Relaxed structures from a DFT study of Cu on Ir's site at the antiphase boundary on (110) in IrAl (Pm-3m)

They can include metastable forms and reference structures, such as a clean host or a free molecule. Learned potentials proposed many of the starting structures, and made any amorphous part.

A guest at one site (Al66CuIr65), relaxed in r2SCAN:
132
Lattice="0 8.4674 0 -8.9811 0 0 -1.4968 0.7234 23.4705" pbc="T T T"
Ir -8.978 1.729 0.928
Ir -5.985 1.729 0.928
Ir -2.991 1.729 0.927
Al -7.481 3.845 0.936
Al -4.488 3.845 0.935
Al -1.494 3.845 0.935
Ir -8.978 5.963 0.928
Ir -5.984 5.963 0.929
Ir -2.991 5.963 0.927
Al -7.481 8.079 0.937
Al -4.487 8.079 0.937
Al -1.494 8.079 0.937
Ir -8.978 3.838 3.038
Ir -5.985 3.838 3.038
Ir -2.991 3.837 3.034
Ir -8.978 8.071 3.039
Ir -5.985 8.072 3.039
Ir -2.991 8.072 3.037
Al -7.481 1.72 3.062
Al -4.488 1.719 3.06
Al -1.494 1.72 3.06
Al -7.481 5.955 3.061
Al -4.487 5.955 3.06
Al -1.495 5.955 3.06
Ir -8.979 1.708 5.149
Ir -5.985 1.708 5.15
Ir -2.991 1.709 5.145
Ir -8.979 5.945 5.149
Ir -5.984 5.945 5.149
Ir -2.991 5.945 5.144
Al -7.482 3.825 5.181
Al -4.483 3.826 5.176
Al -1.499 3.826 5.176
Al -7.482 8.061 5.188
Al -4.489 8.06 5.186
Al -1.493 8.06 5.186
Ir -8.988 3.803 7.238
Ir -5.977 3.804 7.238
Ir -2.992 3.809 7.241
Ir -2.991 8.039 7.247
Al -7.482 1.692 7.334
Al -4.486 1.693 7.326
Al -1.496 1.693 7.326
Al -7.482 5.929 7.318
Al -4.488 5.929 7.327
Al -1.494 5.928 7.326
Ir -8.976 8.045 7.263
Ir -5.988 8.045 7.263
Ir -8.984 1.616 9.4
Ir -5.98 1.616 9.401
Ir -2.992 1.583 9.369
Al -7.482 3.73 9.36
Ir -8.964 5.801 9.376
Ir -6.001 5.801 9.376
Ir -2.991 5.813 9.37
Al -4.485 7.969 9.449
Al -1.498 7.969 9.449
Al -4.478 3.737 9.457
Al -1.505 3.736 9.458
Al -7.482 7.992 9.461
Al -2.988 0.454 11.648
Al -9.012 0.428 11.654
Al -5.947 0.427 11.654
Cu -7.479 2.534 11.674
Al -9.012 4.692 11.672
Al -5.946 4.693 11.672
Al -2.989 4.679 11.654
Ir -7.478 6.84 11.739
Ir -4.474 6.837 11.747
Ir -1.502 6.837 11.747
Ir -4.493 2.608 11.751
Ir -1.484 2.607 11.753
Al -8.977 2.497 13.767
Al -5.981 2.497 13.767
Al -2.989 2.493 13.798
Ir -7.479 4.583 13.801
Al -8.973 6.732 13.783
Al -5.985 6.732 13.783
Al -2.989 6.728 13.795
Ir -7.479 8.887 13.813
Ir -4.487 4.613 13.859
Ir -1.49 4.612 13.86
Ir -4.484 8.851 13.858
Ir -1.493 8.851 13.859
Ir -7.48 2.482 15.94
Al -8.971 4.598 15.913
Al -5.988 4.598 15.913
Al -2.989 4.599 15.925
Ir -7.48 6.719 15.945
Al -8.974 8.834 15.914
Al -5.985 8.834 15.914
Al -2.989 8.832 15.925
Ir -4.487 2.481 15.958
Ir -1.491 2.481 15.959
Ir -4.489 6.715 15.955
Ir -1.489 6.714 15.955
Al -8.975 2.473 18.04
Al -5.984 2.473 18.04
Al -2.99 2.472 18.044
Al -8.977 6.707 18.042
Al -5.983 6.707 18.042
Al -2.989 6.706 18.043
Ir -7.48 4.588 18.057
Ir -4.488 4.589 18.064
Ir -1.491 4.589 18.064
Ir -7.48 8.826 18.06
Ir -4.488 8.821 18.064
Ir -1.491 8.822 18.064
Ir -7.48 2.466 20.174
Ir -4.487 2.464 20.173
Ir -1.492 2.464 20.173
Al -8.977 4.582 20.165
Al -5.983 4.582 20.165
Al -2.99 4.582 20.164
Ir -7.48 6.699 20.17
Ir -4.487 6.698 20.173
Ir -1.493 6.698 20.173
Al -8.977 8.816 20.165
Al -5.983 8.816 20.165
Al -2.99 8.815 20.165
Al -8.978 2.459 22.286
Al -5.984 2.459 22.287
Al -2.99 2.458 22.286
Ir -7.481 4.577 22.285
Ir -4.487 4.575 22.285
Ir -1.493 4.576 22.286
Al -8.978 6.692 22.286
Al -5.984 6.692 22.286
Al -2.99 6.692 22.286
Ir -7.481 8.809 22.285
Ir -4.487 8.809 22.286
Ir -1.493 8.809 22.286

A guest at one site (Al66CuIr65), relaxed in r2SCAN:
132
Lattice="0 8.4674 0 -8.9811 0 0 -1.4968 0.7234 23.4705" pbc="T T T"
Ir -8.978 1.731 0.926
Ir -5.984 1.732 0.928
Ir -2.99 1.731 0.926
Al -7.481 3.847 0.936
Al -4.487 3.847 0.936
Al -1.493 3.847 0.935
Ir -8.978 5.964 0.927
Ir -5.984 5.964 0.928
Ir -2.99 5.964 0.927
Al -7.481 8.081 0.936
Al -4.487 8.081 0.936
Al -1.494 8.081 0.935
Ir -8.978 3.84 3.034
Ir -5.984 3.841 3.036
Ir -2.991 3.841 3.034
Ir -8.978 8.074 3.035
Ir -5.985 8.075 3.035
Ir -2.991 8.074 3.034
Al -7.481 1.723 3.058
Al -4.487 1.722 3.057
Al -1.494 1.723 3.057
Al -7.481 5.956 3.059
Al -4.488 5.957 3.058
Al -1.494 5.957 3.058
Ir -8.979 1.712 5.142
Ir -5.984 1.712 5.142
Ir -2.991 1.712 5.142
Ir -8.979 5.945 5.143
Ir -5.984 5.946 5.143
Ir -2.991 5.947 5.142
Al -7.481 3.829 5.18
Al -4.486 3.829 5.18
Al -1.495 3.829 5.179
Al -7.482 8.061 5.18
Al -4.488 8.062 5.18
Al -1.494 8.062 5.18
Ir -8.98 3.81 7.241
Ir -5.984 3.81 7.242
Ir -2.991 3.811 7.243
Ir -8.979 8.042 7.243
Ir -5.985 8.043 7.244
Ir -2.991 8.042 7.243
Al -7.482 1.696 7.31
Al -4.486 1.697 7.316
Al -1.495 1.697 7.317
Al -7.482 5.932 7.317
Al -4.485 5.931 7.32
Al -1.497 5.931 7.32
Ir -8.974 1.59 9.357
Ir -5.989 1.588 9.356
Ir -2.992 1.584 9.362
Al -7.482 3.74 9.426
Ir -8.987 5.813 9.362
Ir -5.978 5.812 9.363
Ir -2.992 5.815 9.375
Al -7.482 7.964 9.448
Al -4.485 7.971 9.444
Al -1.497 7.972 9.444
Al -4.486 3.732 9.454
Al -1.496 3.733 9.454
Al -8.983 0.447 11.63
Al -5.976 0.446 11.629
Al -2.989 0.453 11.65
Ir -7.479 2.597 11.748
Al -8.991 4.685 11.658
Al -5.968 4.684 11.659
Al -2.989 4.68 11.658
Ir -4.5 6.847 11.747
Ir -1.478 6.849 11.749
Ir -4.491 2.595 11.753
Ir -1.485 2.596 11.753
Ir -7.48 6.834 11.769
Al -8.977 2.493 13.794
Al -5.982 2.493 13.794
Al -2.989 2.487 13.79
Al -8.973 6.721 13.796
Al -5.987 6.721 13.795
Al -2.989 6.725 13.787
Cu -7.479 8.836 13.784
Ir -7.48 4.605 13.865
Ir -4.484 4.613 13.864
Ir -1.494 4.613 13.864
Ir -4.509 8.843 13.865
Ir -1.468 8.844 13.865
Ir -7.479 2.466 15.948
Al -8.975 4.595 15.931
Al -5.984 4.595 15.931
Al -2.989 4.596 15.926
Ir -7.48 6.722 15.945
Al -8.959 8.829 15.907
Al -6 8.829 15.907
Al -2.989 8.83 15.919
Ir -4.49 2.473 15.957
Ir -1.488 2.473 15.957
Ir -4.49 6.718 15.956
Ir -1.489 6.718 15.956
Al -8.974 2.472 18.047
Al -5.986 2.472 18.047
Al -2.989 2.468 18.044
Al -8.975 6.704 18.046
Al -5.985 6.704 18.046
Al -2.989 6.706 18.043
Ir -7.48 4.591 18.082
Ir -4.487 4.586 18.064
Ir -1.492 4.586 18.064
Ir -7.48 8.82 18.057
Ir -4.488 8.82 18.064
Ir -1.49 8.82 18.064
Ir -7.48 2.459 20.178
Ir -4.487 2.464 20.174
Ir -1.493 2.464 20.174
Al -8.977 4.582 20.17
Al -5.984 4.582 20.169
Al -2.99 4.581 20.166
Ir -7.48 6.706 20.181
Ir -4.487 6.697 20.174
Ir -1.493 6.697 20.174
Al -8.977 8.815 20.166
Al -5.984 8.815 20.166
Al -2.99 8.815 20.163
Al -8.978 2.459 22.287
Al -5.984 2.459 22.287
Al -2.99 2.459 22.286
Ir -7.481 4.577 22.286
Ir -4.487 4.576 22.286
Ir -1.493 4.576 22.286
Al -8.978 6.694 22.287
Al -5.983 6.694 22.287
Al -2.99 6.693 22.286
Ir -7.481 8.811 22.291
Ir -4.487 8.81 22.285
Ir -1.494 8.81 22.285

A guest at one site (Al66CuIr65), relaxed in r2SCAN:
132
Lattice="0 8.4674 0 -8.9811 0 0 -1.4968 0.7234 23.4705" pbc="T T T"
Ir -8.979 1.733 0.925
Ir -5.984 1.733 0.935
Ir -2.989 1.733 0.925
Al -7.481 3.848 0.936
Al -4.487 3.848 0.936
Al -1.494 3.849 0.933
Ir -8.978 5.967 0.927
Ir -5.984 5.967 0.929
Ir -2.99 5.967 0.927
Al -7.482 8.084 0.936
Al -4.486 8.084 0.936
Al -1.493 8.083 0.933
Ir -8.978 3.845 3.034
Ir -5.984 3.847 3.036
Ir -2.99 3.845 3.034
Ir -8.978 8.079 3.034
Ir -5.984 8.078 3.036
Ir -2.99 8.079 3.034
Al -7.481 1.727 3.057
Al -4.487 1.727 3.057
Al -1.494 1.727 3.056
Al -7.481 5.961 3.058
Al -4.487 5.961 3.058
Al -1.494 5.961 3.057
Ir -8.978 1.719 5.141
Ir -5.984 1.719 5.142
Ir -2.991 1.719 5.141
Ir -8.978 5.953 5.141
Ir -5.984 5.952 5.143
Ir -2.99 5.952 5.142
Al -7.481 3.834 5.181
Al -4.487 3.834 5.181
Al -1.494 3.834 5.181
Al -7.481 8.068 5.181
Al -4.487 8.068 5.18
Al -1.494 8.068 5.18
Ir -8.979 3.815 7.242
Ir -5.984 3.816 7.243
Ir -2.991 3.815 7.243
Ir -8.979 8.05 7.242
Ir -5.983 8.051 7.242
Ir -2.99 8.05 7.242
Al -7.482 1.704 7.317
Al -4.487 1.704 7.318
Al -1.495 1.704 7.318
Al -7.481 5.937 7.315
Al -4.485 5.938 7.316
Al -1.496 5.937 7.316
Ir -8.98 1.585 9.365
Ir -5.986 1.583 9.364
Ir -2.991 1.582 9.367
Ir -8.98 5.817 9.358
Ir -5.98 5.815 9.358
Ir -2.992 5.818 9.366
Al -7.481 7.973 9.437
Al -7.482 3.739 9.451
Al -4.486 3.738 9.451
Al -1.497 3.74 9.451
Al -4.487 7.971 9.451
Al -1.495 7.971 9.452
Al -8.978 0.447 11.656
Al -5.982 0.446 11.656
Al -2.989 0.447 11.661
Ir -7.48 2.603 11.746
Ir -4.485 2.602 11.742
Ir -1.494 2.603 11.742
Al -8.981 4.681 11.651
Al -5.978 4.68 11.651
Al -2.989 4.683 11.66
Ir -7.479 6.825 11.713
Ir -4.486 6.835 11.742
Ir -1.491 6.837 11.744
Al -8.976 2.483 13.789
Al -5.985 2.483 13.79
Al -2.99 2.487 13.795
Al -8.974 6.722 13.782
Al -5.986 6.722 13.782
Al -2.989 6.719 13.794
Ir -7.48 4.616 13.857
Ir -4.491 4.606 13.864
Ir -1.488 4.606 13.865
Ir -7.48 8.835 13.857
Ir -4.488 8.843 13.866
Ir -1.491 8.843 13.866
Cu -7.479 2.462 15.864
Al -8.958 4.575 15.928
Al -6.002 4.575 15.928
Al -2.99 4.588 15.926
Al -8.956 8.839 15.927
Al -6.004 8.839 15.926
Al -2.989 8.825 15.928
Ir -4.505 2.472 15.962
Ir -1.474 2.472 15.962
Ir -7.48 6.704 15.962
Ir -4.492 6.706 15.962
Ir -1.487 6.706 15.962
Al -8.945 2.465 18.01
Al -6.015 2.465 18.01
Al -2.99 2.465 18.038
Al -2.99 6.699 18.041
Ir -7.48 4.585 18.076
Ir -4.491 4.577 18.066
Ir -1.488 4.578 18.066
Al -8.972 6.699 18.056
Al -5.989 6.699 18.056
Ir -7.48 8.812 18.073
Ir -4.491 8.818 18.066
Ir -1.488 8.818 18.066
Ir -7.48 2.461 20.17
Ir -4.491 2.46 20.17
Ir -1.488 2.461 20.17
Al -8.973 4.581 20.169
Al -5.987 4.581 20.168
Al -2.99 4.575 20.16
Ir -7.48 6.696 20.212
Ir -4.485 6.695 20.175
Ir -1.495 6.694 20.175
Al -8.973 8.81 20.168
Al -5.987 8.81 20.168
Al -2.99 8.815 20.159
Al -8.977 2.459 22.283
Al -5.984 2.459 22.283
Al -2.99 2.459 22.276
Ir -7.481 4.566 22.298
Ir -4.486 4.576 22.286
Ir -1.494 4.576 22.286
Al -8.977 6.692 22.29
Al -5.984 6.692 22.29
Al -2.99 6.692 22.284
Ir -7.481 8.82 22.298
Ir -4.486 8.809 22.286
Ir -1.494 8.809 22.286

A guest at one site (Al66CuIr65), relaxed in r2SCAN:
132
Lattice="0 8.4674 0 -8.9811 0 0 -1.4968 0.7234 23.4705" pbc="T T T"
Ir -8.973 1.734 0.919
Ir -5.984 1.735 0.924
Ir -2.995 1.734 0.919
Al -1.493 3.847 0.925
Al -7.476 3.853 0.934
Al -4.491 3.853 0.934
Ir -8.981 5.968 0.928
Ir -2.987 5.968 0.928
Al -7.476 8.081 0.934
Al -4.492 8.081 0.934
Al -1.493 8.088 0.925
Ir -5.984 5.968 0.968
Al -1.494 1.729 3.044
Ir -8.979 3.847 3.034
Ir -5.984 3.838 3.048
Ir -2.99 3.847 3.034
Ir -8.979 8.081 3.034
Ir -5.984 8.09 3.047
Ir -2.989 8.081 3.034
Al -7.48 1.729 3.052
Al -4.488 1.729 3.052
Al -7.48 5.963 3.059
Al -4.488 5.963 3.059
Al -1.494 5.963 3.053
Ir -8.98 1.721 5.14
Ir -5.985 1.721 5.15
Ir -2.99 1.721 5.14
Ir -8.979 5.955 5.143
Ir -5.985 5.955 5.146
Ir -2.991 5.955 5.143
Al -7.482 3.835 5.18
Al -4.487 3.835 5.18
Al -1.494 3.836 5.177
Al -7.482 8.072 5.179
Al -4.487 8.072 5.179
Al -1.494 8.071 5.177
Ir -8.979 3.819 7.243
Ir -5.985 3.82 7.246
Ir -2.991 3.818 7.243
Ir -8.979 8.052 7.243
Ir -5.985 8.052 7.246
Ir -2.991 8.052 7.244
Al -7.481 1.706 7.314
Al -4.487 1.707 7.314
Al -1.494 1.706 7.314
Al -7.482 5.94 7.316
Al -4.487 5.94 7.317
Al -1.494 5.94 7.315
Ir -8.978 1.585 9.363
Ir -5.984 1.585 9.364
Ir -2.991 1.585 9.365
Al -7.482 3.741 9.447
Al -4.488 3.74 9.45
Al -1.495 3.74 9.45
Ir -8.98 5.819 9.365
Ir -5.985 5.819 9.367
Ir -2.991 5.819 9.366
Al -7.482 7.975 9.448
Al -4.488 7.974 9.45
Al -1.495 7.975 9.449
Al -8.978 0.449 11.654
Al -5.981 0.449 11.655
Al -2.989 0.448 11.657
Ir -7.479 2.6 11.73
Ir -4.484 2.602 11.739
Ir -1.493 2.602 11.739
Al -8.977 4.681 11.656
Al -5.982 4.68 11.656
Al -2.989 4.681 11.657
Ir -7.48 6.837 11.734
Ir -4.486 6.836 11.738
Ir -1.493 6.837 11.737
Al -8.976 2.484 13.791
Al -5.983 2.484 13.79
Al -2.989 2.483 13.797
Ir -7.48 4.597 13.847
Al -8.976 6.716 13.786
Al -5.984 6.717 13.787
Al -2.989 6.718 13.791
Ir -7.48 8.846 13.847
Ir -4.485 4.604 13.859
Ir -1.494 4.605 13.86
Ir -4.485 8.839 13.86
Ir -1.493 8.839 13.859
Al -8.973 4.59 15.923
Al -5.987 4.59 15.923
Al -2.989 4.585 15.933
Ir -7.48 6.703 15.924
Al -8.973 8.819 15.924
Al -5.987 8.819 15.924
Al -2.989 8.824 15.932
Ir -7.48 2.469 15.959
Ir -4.49 2.469 15.966
Ir -1.489 2.47 15.966
Ir -4.483 6.703 15.959
Ir -1.496 6.703 15.959
Al -8.97 6.696 18.039
Al -5.99 6.696 18.039
Al -8.954 2.461 18.072
Al -6.006 2.461 18.072
Al -2.99 2.462 18.059
Ir -7.48 4.589 18.054
Ir -4.49 4.579 18.068
Ir -1.49 4.579 18.068
Al -2.99 6.695 18.055
Ir -7.481 8.799 18.054
Ir -4.489 8.81 18.068
Ir -1.491 8.81 18.068
Cu -7.48 2.453 20.137
Ir -4.499 2.458 20.176
Ir -1.481 2.459 20.176
Al -8.949 4.548 20.168
Al -6.012 4.548 20.168
Al -2.99 4.573 20.167
Ir -7.48 6.691 20.175
Ir -4.495 6.692 20.176
Ir -1.485 6.692 20.176
Al -8.948 8.837 20.167
Al -6.013 8.837 20.167
Al -2.99 8.812 20.168
Al -8.944 2.459 22.246
Al -6.017 2.458 22.246
Al -2.99 2.458 22.273
Ir -7.48 4.589 22.302
Ir -4.489 4.576 22.287
Ir -1.49 4.576 22.287
Al -8.97 6.692 22.294
Al -5.991 6.692 22.294
Al -2.99 6.692 22.277
Ir -7.481 8.797 22.302
Ir -4.49 8.809 22.286
Ir -1.49 8.809 22.286

A guest at one site (Al66CuIr65), relaxed in r2SCAN:
132
Lattice="0 8.4674 0 -8.9811 0 0 -1.4968 0.7234 23.4705" pbc="T T T"
Ir -8.975 1.735 0.927
Ir -5.983 1.747 0.941
Ir -2.992 1.734 0.927
Al -7.473 3.85 0.942
Al -4.494 3.85 0.942
Al -1.493 3.85 0.926
Ir -8.975 5.966 0.926
Ir -5.984 5.955 0.941
Ir -2.993 5.966 0.926
Al -7.452 8.084 0.9
Al -4.516 8.084 0.9
Al -1.493 8.083 0.921
Al -1.494 1.726 3.047
Ir -8.982 3.847 3.036
Ir -2.987 3.847 3.036
Al -1.494 5.966 3.046
Ir -8.974 8.081 3.028
Ir -5.984 8.082 3.033
Ir -2.995 8.081 3.027
Al -7.477 1.732 3.055
Al -4.491 1.732 3.055
Ir -5.984 3.847 3.073
Al -7.477 5.96 3.055
Al -4.492 5.96 3.055
Ir -8.979 1.721 5.141
Ir -2.99 1.721 5.142
Ir -8.979 5.956 5.141
Ir -2.99 5.956 5.141
Ir -5.985 1.713 5.155
Al -7.481 3.837 5.181
Al -4.488 3.837 5.181
Al -1.494 3.837 5.176
Ir -5.985 5.964 5.154
Al -7.481 8.071 5.175
Al -4.488 8.071 5.175
Al -1.494 8.071 5.168
Ir -8.979 3.819 7.244
Ir -5.985 3.819 7.247
Ir -2.991 3.819 7.244
Ir -8.98 8.053 7.242
Ir -2.99 8.053 7.242
Al -7.481 1.706 7.315
Al -4.487 1.706 7.315
Al -1.494 1.706 7.312
Al -7.482 5.942 7.313
Al -4.487 5.942 7.314
Al -1.494 5.941 7.312
Ir -5.985 8.054 7.251
Ir -8.979 1.587 9.364
Ir -5.984 1.588 9.368
Ir -2.99 1.587 9.365
Al -7.483 3.742 9.447
Al -4.487 3.742 9.448
Al -1.495 3.742 9.447
Ir -8.979 5.821 9.363
Ir -5.986 5.82 9.365
Ir -2.991 5.82 9.365
Al -7.482 7.976 9.447
Al -4.488 7.976 9.448
Al -1.495 7.976 9.447
Al -8.977 0.449 11.654
Al -5.982 0.448 11.655
Al -2.989 0.448 11.655
Ir -7.479 2.604 11.736
Ir -4.485 2.604 11.738
Ir -1.492 2.604 11.737
Al -8.977 4.683 11.654
Al -5.982 4.682 11.655
Al -2.989 4.682 11.654
Ir -7.481 6.836 11.734
Ir -4.485 6.837 11.737
Ir -1.493 6.837 11.737
Al -8.977 2.482 13.788
Al -5.983 2.482 13.788
Al -2.989 2.483 13.79
Al -8.977 6.718 13.786
Al -5.983 6.718 13.786
Al -2.989 6.718 13.789
Ir -7.48 4.605 13.854
Ir -4.485 4.605 13.858
Ir -1.493 4.605 13.858
Ir -7.48 8.838 13.851
Ir -4.485 8.838 13.86
Ir -1.493 8.839 13.86
Ir -7.48 2.46 15.948
Al -8.976 4.587 15.921
Al -5.984 4.587 15.921
Al -2.989 4.587 15.926
Ir -7.48 6.711 15.947
Al -8.976 8.821 15.927
Al -5.984 8.821 15.927
Al -2.989 8.821 15.934
Ir -4.485 2.469 15.96
Ir -1.494 2.469 15.96
Ir -4.485 6.703 15.96
Ir -1.493 6.703 15.96
Al -8.972 2.464 18.047
Al -5.988 2.464 18.047
Ir -7.48 4.577 18.028
Al -8.973 6.693 18.047
Al -5.988 6.693 18.047
Al -2.99 2.458 18.056
Ir -4.483 4.577 18.066
Ir -1.496 4.577 18.066
Al -2.99 6.698 18.055
Ir -7.48 8.81 18.068
Ir -4.491 8.811 18.074
Ir -1.489 8.811 18.074
Ir -7.481 2.47 20.16
Ir -4.49 2.458 20.176
Ir -1.49 2.458 20.176
Al -8.97 4.574 20.16
Al -5.991 4.574 20.16
Al -2.99 4.574 20.176
Ir -7.481 6.677 20.16
Ir -4.489 6.689 20.175
Ir -1.491 6.69 20.175
Al -8.949 8.808 20.201
Al -6.012 8.808 20.201
Al -2.99 8.808 20.18
Al -8.948 2.429 22.287
Al -6.013 2.429 22.287
Al -2.99 2.454 22.286
Ir -7.481 4.574 22.286
Ir -4.495 4.574 22.286
Ir -1.485 4.574 22.286
Al -8.948 6.719 22.286
Al -6.013 6.719 22.286
Al -2.99 6.693 22.286
Cu -7.481 8.808 22.286
Ir -4.499 8.807 22.286
Ir -1.481 8.808 22.286
